Relaxed structures: amorphous Hf60Al16Zr16Ta8 oxide

A learned potential made each cell by melting and quenching, and DFT then relaxed it at 0 K.

A cell of the glass, with its volume free (Al5Hf20O65Ta3Zr5), relaxed in r2SCAN+rVV10:
98
Lattice="10.6791 0 0 0 10.6791 0 0 0 10.6791" pbc="T T T"
O 4.363 7.656 0.13
O 8.382 9.665 0.169
O 9.178 2.872 0.261
O 3.202 4.476 0.28
O 0.675 3.864 0.499
Hf 9.411 5.053 0.561
O 5.886 3.148 0.715
O 0.417 8.491 0.887
Hf 9.1 0.966 1.088
Zr 5.933 1.182 1.13
O 2.859 9.572 1.104
O 5.436 5.685 1.18
Hf 1.676 5.104 1.698
O 0.385 1.354 1.865
O 10.57 6.096 1.939
O 2.692 6.808 1.854
O 7.446 0.28 2.016
O 8.109 4.925 1.97
Ta 4.658 7.271 2.048
O 5.956 8.613 2.147
O 4.318 0.711 2.381
Hf 6.315 4.454 2.617
Al 10.643 7.867 2.605
O 9.268 8.929 2.845
O 9.02 2.277 2.941
O 6.286 2.352 3.013
Hf 2.871 9.976 3.072
O 4.107 3.777 3.167
O 1.362 3.787 3.375
O 1.288 8.804 3.428
Zr 7.424 9.157 3.398
O 5.496 6.198 3.531
O 3.691 8.219 3.673
Hf 0.204 2.097 3.775
Zr 4.54 1.933 3.978
O 1.803 0.834 4.059
Al 2.844 4.177 4.322
O 0.22 6.866 4.272
O 8.022 7.038 4.315
O 7.026 0.206 4.453
Hf 7.684 2.236 4.498
O 7.091 4.213 4.544
Al 2.041 7.488 4.455
O 2.675 5.827 4.779
O 3.951 0.078 5.046
O 9.383 1.206 5.137
O 6.3 8.591 5.177
O 3.216 2.831 5.419
Ta 9.426 6.44 5.396
Hf 6.164 6.443 5.45
O 9.762 4.567 5.607
O 5.813 1.974 5.675
O 0.742 2.265 6.048
Hf 5.81 10.339 6.02
O 4.811 4.885 6.082
Hf 2.283 0.947 6.157
O 2.111 7.81 6.233
O 10.028 7.659 6.696
Hf 3.222 6.038 6.844
O 7.728 6.185 6.754
O 4.782 7.331 6.777
O 0.821 10.265 6.813
Zr 9.56 0.468 7.009
Hf 4.719 3.045 7.111
O 7.487 0.31 7.153
Hf 10.594 3.74 7.242
Al 0.828 8.5 7.218
O 1.374 5.125 7.364
O 3.645 1.396 7.498
O 9.232 2.228 7.857
O 5.458 9.739 7.886
O 3.701 4.271 8.377
O 9.143 9.64 8.41
O 6.112 3.147 8.553
O 9.358 4.672 8.66
O 1.061 2.92 8.832
Hf 7.739 6.328 8.776
O 3.02 6.706 8.796
Hf 4.828 7.966 8.765
O 5.722 6.025 8.864
O 0.776 8.401 8.975
Hf 7.138 10.152 9.069
O 6.901 8.145 9.156
O 3.196 9.257 9.191
Hf 8.007 3.036 9.287
Hf 1.946 4.719 9.358
Zr 5.124 4.56 10.124
O 7.477 4.835 10.144
Ta 9.886 8.82 10.123
O 7.531 1.226 10.164
O 9.159 6.994 10.176
O 10.502 0.321 10.261
Al 3.602 10.459 10.384
O 5.364 10.526 10.396
O 2.89 1.349 10.525
O 1.163 6.142 10.486
Hf 2.238 7.888 10.503
Hf 1.047 1.863 10.604

A cell of the glass, with its volume free (Al6Hf20O66Ta2Zr6), relaxed in r2SCAN+rVV10:
100
Lattice="10.7384 0 0 0 10.7384 0 0 0 10.7384" pbc="T T T"
O 9.071 0.834 0.221
Hf 4.137 3.529 0.194
O 1.811 9.351 0.211
O 7.87 6.54 0.345
O 4.289 10.446 0.326
Al 3.513 6.321 0.383
O 0.689 0.912 0.611
O 2.866 2.03 0.6
O 6.554 9.129 0.595
O 7.874 3.474 0.655
O 10.655 3.58 1.041
Hf 9.337 5.085 1.127
O 6.627 1.35 1.178
O 4.398 7.601 1.202
Hf 2.465 0.16 1.302
O 3.248 4.912 1.43
O 10.127 9.553 1.44
Hf 6.487 7.318 1.578
Hf 5.592 10.462 1.842
Hf 9.905 0.723 2.111
O 5.191 3.486 2.096
O 10.303 6.562 2.257
Ta 7.026 2.939 2.424
O 7.978 4.685 2.774
O 3.752 0.104 2.868
Hf 9.497 8.376 2.896
O 2.678 6.81 3.044
O 5.657 8.836 3.039
O 0.959 0.55 3.111
O 8.641 1.943 3.091
Al 4.161 7.737 3.094
O 5.376 6.304 3.172
O 7.726 7.57 3.168
O 6.045 0.962 3.439
Zr 3.824 4.799 3.425
O 8.869 10.27 3.544
Hf 0.934 6.339 3.851
O 1.818 4.468 4.224
O 6.966 3.054 4.453
O 10.17 5.058 4.511
O 10.642 8.165 4.469
Hf 4.337 1.173 4.595
O 3.97 3.071 4.619
Zr 7.626 0.716 4.687
Al 0.988 0.716 4.853
Hf 8.239 4.575 4.85
Hf 6.296 7.692 4.948
O 4.278 8.131 4.861
O 3.993 5.576 5.315
O 2.634 0.609 5.41
O 0.323 2.208 5.489
Al 0.458 3.962 5.451
O 7.361 6.107 5.523
O 1.619 6.902 5.644
O 7.188 9.41 5.613
O 5.736 0.988 6.025
O 0.338 10.551 6.247
O 8.467 0.88 6.43
O 9.29 3.689 6.438
Hf 3.374 4.055 6.49
Hf 3.431 7.315 6.569
Zr 0.526 8.452 6.562
O 2.541 9.126 6.622
O 1.393 4.343 6.918
O 5.49 7.179 6.937
O 3.383 2.144 7.314
O 5.353 3.842 7.324
Zr 10.023 1.777 7.425
O 9.318 8.286 7.423
Hf 2.345 0.221 7.488
Zr 7.98 9.79 7.538
O 3.48 5.605 7.84
O 9.899 5.902 7.817
Hf 5.274 1.751 7.869
O 1.439 7.266 8.038
Al 8.974 4.326 8.11
Hf 5.569 5.618 8.246
O 4.164 0.031 8.376
O 9.424 0.091 8.55
O 8.225 2.69 8.476
O 1.009 1.374 8.637
O 7.573 5.399 8.596
O 1.162 9.579 8.614
O 6.654 0.286 8.819
Hf 1.092 5.428 8.769
O 7.109 8.301 8.807
O 10.498 3.556 8.873
O 3.873 8.172 9.022
Ta 8.828 7.031 9.091
Al 2.106 8.245 9.489
Zr 5.316 9.418 9.553
O 5.519 2.573 9.759
O 2.377 3.993 9.753
O 9.75 8.358 9.981
Hf 7.558 1.824 10.138
O 10.102 5.787 10.144
Hf 10.58 10.137 10.131
O 4.852 5.456 10.186
Hf 0.975 2.688 10.333
O 2.029 6.643 10.307

A cell of the glass, with its volume free (Al5Hf20O65Ta3Zr5), relaxed in r2SCAN+rVV10:
98
Lattice="10.5856 0 0 0 10.5856 0 0 0 10.5856" pbc="T T T"
O 1.748 2.003 0.222
Al 10.464 5.322 0.217
O 6.693 7.77 0.248
O 4.949 2.119 0.316
O 5.305 10.287 0.269
Zr 3.433 0.729 0.468
O 1.509 4.403 0.648
O 4.693 4.914 0.743
Hf 3.019 6.287 0.683
O 1.048 7.011 0.844
Hf 6.264 6.177 1.402
O 2.645 9.847 1.447
O 10.175 2.016 1.518
O 9.453 8.678 1.566
O 7.283 1.918 1.66
O 4.503 7.386 1.661
O 9.83 5.371 1.932
Hf 5.405 3.162 1.979
O 7.103 4.45 2.078
O 3.444 2.216 2.189
Hf 1.493 2.783 2.238
Hf 8.897 3.499 2.305
O 2.458 5.729 2.603
O 6.543 9.694 2.758
O 6.763 7.221 3.029
Al 2.043 9.881 3.079
Hf 0.626 6.577 3.19
Hf 8.331 8.582 3.158
O 1.595 0.994 3.4
O 0.065 3.612 3.409
O 1.167 8.421 3.404
Hf 4.992 8.465 3.427
Hf 7.17 0.866 3.467
O 5.408 1.821 3.522
O 4.855 4.457 3.571
O 3.686 10.047 3.899
O 8.775 10.295 4.033
O 8.21 2.611 4.117
O 2.495 3.432 4.19
Al 3.277 5.291 4.185
O 9.339 7.116 4.158
Hf 3.493 1.55 4.326
O 4.024 7.006 4.385
O 1.489 5.755 4.946
Zr 0.746 3.771 5.349
O 5.881 8.594 5.373
O 6.853 0.768 5.54
Hf 5.685 4.061 5.482
O 9.504 4.526 5.641
O 6.652 5.874 5.551
O 0.056 1.833 5.834
O 4.754 2.32 5.844
Hf 8.611 6.246 5.887
Hf 8.659 1.673 5.99
O 4.091 5.096 5.975
O 2.619 1.346 6.278
Hf 4.9 7.009 6.27
O 10.422 7.117 6.66
O 8.002 8.054 6.938
Hf 6.66 9.798 6.91
Al 1.089 1.11 7.044
O 8.788 10.511 6.995
O 3.022 7.448 7.064
O 4.399 9.879 7.135
O 1.632 4.158 7.172
O 1.066 9.975 7.246
O 6.245 3.979 7.467
Zr 1.441 6.194 7.471
Hf 9.943 8.9 7.465
Hf 4.296 1.369 7.565
O 8.638 2.751 7.635
O 8.411 5.641 7.903
O 5.581 6.502 8.144
O 6.172 0.909 8.229
Hf 2.798 9.108 8.248
O 0.611 1.94 8.577
O 3.779 3.035 8.661
O 6.319 8.915 8.713
O 0.988 8.013 8.836
Ta 8.142 4.011 8.895
O 3.073 0.402 9.043
Zr 5.133 4.669 9.029
Hf 7.538 7.224 8.996
O 0.554 5.266 9.085
O 9.028 8.804 9.216
Zr 1.898 3.652 9.262
O 3.133 5.459 9.307
O 6.71 3.112 9.739
O 3.665 8.148 9.834
O 8.631 0.964 9.953
O 6.958 5.45 9.989
Hf 6.634 1.148 10.211
Al 5.318 8.69 10.193
Ta 10.403 1.328 10.291
O 9.318 6.67 10.256
O 9.401 3.788 10.359
O 0.39 10.171 10.388
Ta 10.379 8.256 10.56

A cell of the glass, with its volume free (Al5Hf20O65Ta3Zr5), relaxed in r2SCAN+rVV10:
98
Lattice="10.4909 0 0 0 10.4909 0 0 0 10.4909" pbc="T T T"
Hf 0.039 5.237 0.06
Zr 5.57 2.836 0.229
O 9.741 0.847 0.357
O 1.862 4.102 0.439
O 6.036 7.246 0.437
O 2.092 1.238 0.647
O 1.428 6.587 0.919
O 9.602 3.619 1.039
Ta 3.019 5.373 1.325
O 9.309 6.483 1.258
O 8.126 8.901 1.258
Ta 0.644 0.248 1.499
O 4.556 4.091 1.537
Hf 7.308 0.237 1.594
Hf 3.811 0.536 1.735
O 5.501 9.72 1.691
O 7.224 3.46 1.978
O 5.587 1.623 2.058
Hf 5.446 7.836 2.334
O 2.426 9.696 2.434
O 3.764 6.805 2.632
O 10.471 9.438 2.787
O 0.411 1.664 2.945
Hf 9.219 7.616 2.923
O 8.385 1.17 3.008
Hf 9.119 3.133 2.961
O 3.243 1.905 3.097
O 2.448 4.722 3.102
O 7.01 7.022 3.144
Ta 5.803 3.248 3.259
O 5.272 4.964 3.828
O 0.612 7.209 3.771
Al 1.568 8.768 3.773
O 0.11 4.157 3.945
O 8.34 9.178 3.949
Hf 1.892 2.965 4.065
O 5.295 9.002 4.196
O 8.931 6.159 4.291
O 7.564 3.745 4.359
Hf 3.446 5.788 4.577
Zr 9.527 0.162 4.744
O 5.601 2.169 4.754
Al 6.879 9.405 4.821
Zr 6.95 5.789 4.927
Al 0.036 5.801 5.041
O 2.783 8.073 5.053
O 1.039 9.964 5.061
O 3.351 3.869 5.435
O 9.198 2.04 5.498
O 7.331 0.375 5.568
O 4.984 6.476 5.66
O 1.28 2.035 5.788
O 1.881 5.963 5.949
O 6.945 8.079 5.944
Hf 7.153 2.321 6.078
Hf 4.652 8.398 6.123
O 10.423 7.251 6.386
O 6.139 4.167 6.459
O 10.427 4.569 6.518
O 3.868 10.245 6.49
O 8.095 5.912 6.605
Al 1.706 7.739 6.568
Hf 2.015 0.371 6.677
O 9.413 9.72 6.722
Hf 10.226 2.699 7.146
Hf 8.615 7.838 7.126
Hf 4.315 3.585 7.36
Al 1.242 5.246 7.461
O 3.278 7.504 7.634
O 5.798 1.907 7.667
O 8.307 3.354 7.674
O 1.376 9.141 7.796
O 3.273 1.643 7.885
O 2.293 3.961 7.893
O 5.542 8.999 7.921
Hf 7.145 5.028 8.133
O 0.969 1.222 8.254
O 5.089 5.38 8.293
Zr 4.777 0.311 8.425
O 9.006 1.242 8.372
O 7.01 7.079 8.588
Zr 10.131 10.15 8.798
O 1.009 6.281 8.858
Hf 4.977 7.291 9.071
O 9.044 8.463 9.052
O 0.103 3.428 9.171
O 8.853 5.612 9.435
Hf 2.143 2.626 9.465
O 4.079 3.372 9.487
Hf 2.071 7.878 9.735
Hf 8.69 2.641 9.827
O 7.011 3.827 9.8
O 3.736 8.97 9.8
O 4.531 1.015 10.318
O 3.594 6.414 10.299
Hf 8.023 7.317 10.398
O 7.204 1.329 10.465
O 0.837 9.355 10.481

A cell of the glass, with its volume free (Al6Hf20O66Ta2Zr6), relaxed in r2SCAN+rVV10:
100
Lattice="10.5784 0 0 0 10.5784 0 0 0 10.5784" pbc="T T T"
O 4.179 8.987 0.035
Hf 0.378 0.876 0.123
Ta 7.8 4.448 0.236
O 9.683 4.699 0.336
O 5.718 4.281 0.369
Zr 1.106 4.092 0.524
O 0.566 9.582 0.673
O 8.955 0.805 0.914
Al 3.755 7.392 1.112
O 2.057 7.627 1.209
O 6.418 8.22 1.181
O 3.931 1.528 1.449
O 10.041 7.449 1.353
O 1.108 2.158 1.53
Hf 5.112 10.294 1.529
O 7.807 3.299 1.729
O 7.605 5.861 1.696
O 4.376 6.016 2.114
Zr 4.846 4.056 2.237
O 0.78 5.079 2.402
Al 8.499 0.296 2.532
O 4.411 8.508 2.457
Hf 0.765 8.677 2.569
O 6.762 10.576 2.574
Hf 9.345 6.192 2.674
O 3.001 3.574 2.877
Hf 6.12 7.025 2.887
O 1.97 10.209 3.04
Zr 2.566 1.509 3.068
O 9.627 9.767 3.291
O 5.756 2.554 3.442
O 4.367 0.214 3.468
O 6.157 5.028 3.575
O 7.915 7.502 3.619
Hf 7.545 3.557 3.696
O 8.37 1.582 3.777
O 2.199 7.672 3.881
O 10.395 7.427 3.993
Zr 1.615 4.383 4.12
O 9.28 4.624 4.07
O 0.852 2.468 4.242
Hf 3.677 8.958 4.308
Hf 5.985 0.837 4.536
O 5.094 7.493 4.733
Hf 8.915 8.58 5.096
O 3.413 4.803 5.229
O 7.22 9.936 5.231
Hf 9.802 1.705 5.253
O 3.143 1.804 5.323
Al 1.225 7.332 5.314
O 0.785 5.573 5.6
O 8.08 3.066 5.7
O 2.284 9.668 5.678
O 4.812 10.107 5.793
O 9.769 10.501 5.949
O 8.515 6.583 5.967
O 5.54 2.07 6.179
Hf 9.411 4.757 6.199
Hf 4.687 6.353 6.38
O 0.093 8.16 6.35
O 5.711 4.633 6.498
O 2.694 7.097 6.489
Hf 3.982 3.428 6.637
Ta 3.14 0.403 6.675
O 10.254 2.824 6.843
O 1.913 3.831 7.199
O 8.32 8.798 7.159
Zr 6.443 9.684 7.218
O 1.257 0.621 7.448
Hf 6.893 3.103 7.517
O 5.838 7.622 7.613
O 8.053 4.742 7.705
Hf 1.733 5.716 7.692
Hf 10.438 9.609 7.728
O 7.217 1.005 7.784
Al 1.115 2.397 7.885
O 10.269 5.78 7.86
O 3.161 1.971 7.994
O 3.786 5.323 8.037
Hf 8.526 6.836 8.008
O 4.156 10.127 8.163
O 5.134 3.296 8.665
O 1.635 8.727 8.842
O 9.683 0.396 9.079
O 9.697 8.102 9.088
O 6.949 9.491 9.285
Al 3.03 9.62 9.438
O 0.7 2.692 9.583
O 7.711 2.889 9.559
Al 4.468 4.811 9.659
O 7.385 6.23 9.68
Hf 7.738 0.802 9.757
O 1.465 5.775 9.781
Zr 6.047 7.77 9.894
Hf 4.011 1.929 9.956
O 2.448 0.574 10.082
O 4.422 6.534 10.2
Hf 0.633 7.614 10.306
O 5.744 0.906 10.461
O 3.228 3.772 10.538

A cell of the glass, with its volume free (Al5Hf20O65Ta3Zr5), relaxed in r2SCAN+rVV10:
98
Lattice="10.8066 0 0 0 10.8066 0 0 0 10.8066" pbc="T T T"
O 3.465 0.815 0.192
Hf 10.27 4.429 0.231
Hf 4.371 4.833 0.286
O 9.624 9.706 0.327
O 3.756 6.777 0.38
O 6.347 9.872 0.485
O 8.051 1.053 0.591
O 8.06 4.404 0.784
O 8.695 7.194 0.807
O 0.605 6.023 0.957
O 1.03 1.341 1.114
Hf 5.428 8.12 1.067
O 1.605 8.817 1.117
O 6.033 6.091 1.185
Hf 10.498 7.923 1.324
O 5.436 3.433 1.459
O 2.914 4.326 1.59
Hf 8.041 10.161 1.753
Zr 2.859 10.417 1.816
O 10.614 3.682 2.154
Hf 6.67 4.694 2.55
O 6.956 8.429 2.611
O 4.388 9.199 2.569
O 3.903 1.132 2.727
O 9.542 9.08 2.715
Hf 1.173 5.23 2.841
O 9.408 0.828 2.867
Hf 0.404 1.844 3.017
Hf 3.922 3.149 2.964
O 10.588 6.878 3.137
O 6.823 0.152 3.308
O 7.722 3.248 3.432
O 1.742 0.256 3.521
O 8.024 5.782 3.461
O 1.95 3.061 3.608
O 2.712 6.057 3.68
O 5.091 4.68 3.823
Zr 8.737 7.628 3.846
Hf 8.067 1.47 4.182
Hf 5.858 9.287 4.256
Al 3.253 0.838 4.451
O 5.355 7.431 4.595
O 0.252 4.827 4.725
O 4.42 2.287 4.783
Zr 8.976 4.521 4.828
O 9.78 2.501 4.943
O 8.002 9.133 5.03
Hf 4.049 6.061 5.112
O 4.193 10.281 5.183
O 8.959 6.526 5.637
O 2.494 1.435 6.004
O 7.512 3.589 6.029
O 7.926 0.864 6.119
O 2.758 7.301 6.114
O 10.531 0.035 6.247
O 2.911 4.346 6.191
Al 3.674 2.776 6.261
Hf 0.895 4.284 6.498
O 6.005 9.213 6.575
Zr 8.864 9.866 6.759
O 9.627 4.44 6.924
O 5.343 5.862 6.883
Hf 9.037 2.309 7.121
O 10.595 8.33 7.12
Ta 4.246 9.778 7.142
O 2.251 9.735 7.263
Hf 1.19 0.723 7.374
O 0.302 2.546 7.383
O 4.95 2.85 7.468
O 0.793 5.995 7.522
Ta 1.587 7.823 7.457
Hf 6.42 4.256 7.584
Zr 9.472 6.504 7.615
Hf 6.214 7.519 7.835
O 8.181 8.252 7.87
O 4.253 8.197 8.1
O 7.514 5.904 8.195
O 9.088 0.498 8.413
O 4.71 0.115 8.545
O 2.755 1.746 8.47
O 7.667 2.886 8.503
Al 4.478 2.042 8.948
O 1.718 7.815 9.31
O 0.856 0.69 9.443
O 9.53 5.707 9.601
O 6.064 4.486 9.763
O 6.229 7.541 9.859
O 3.664 3.293 10.002
O 5.764 1.573 10.089
O 9.481 2.691 10.229
O 1.072 3.644 10.164
Hf 9.792 0.667 10.259
Ta 2.041 2.071 10.31
Hf 7.602 6.095 10.384
Al 5.039 10.744 10.415
Hf 7.359 2.743 10.511
Al 2.672 8.05 10.714
O 3.975 9.268 10.79
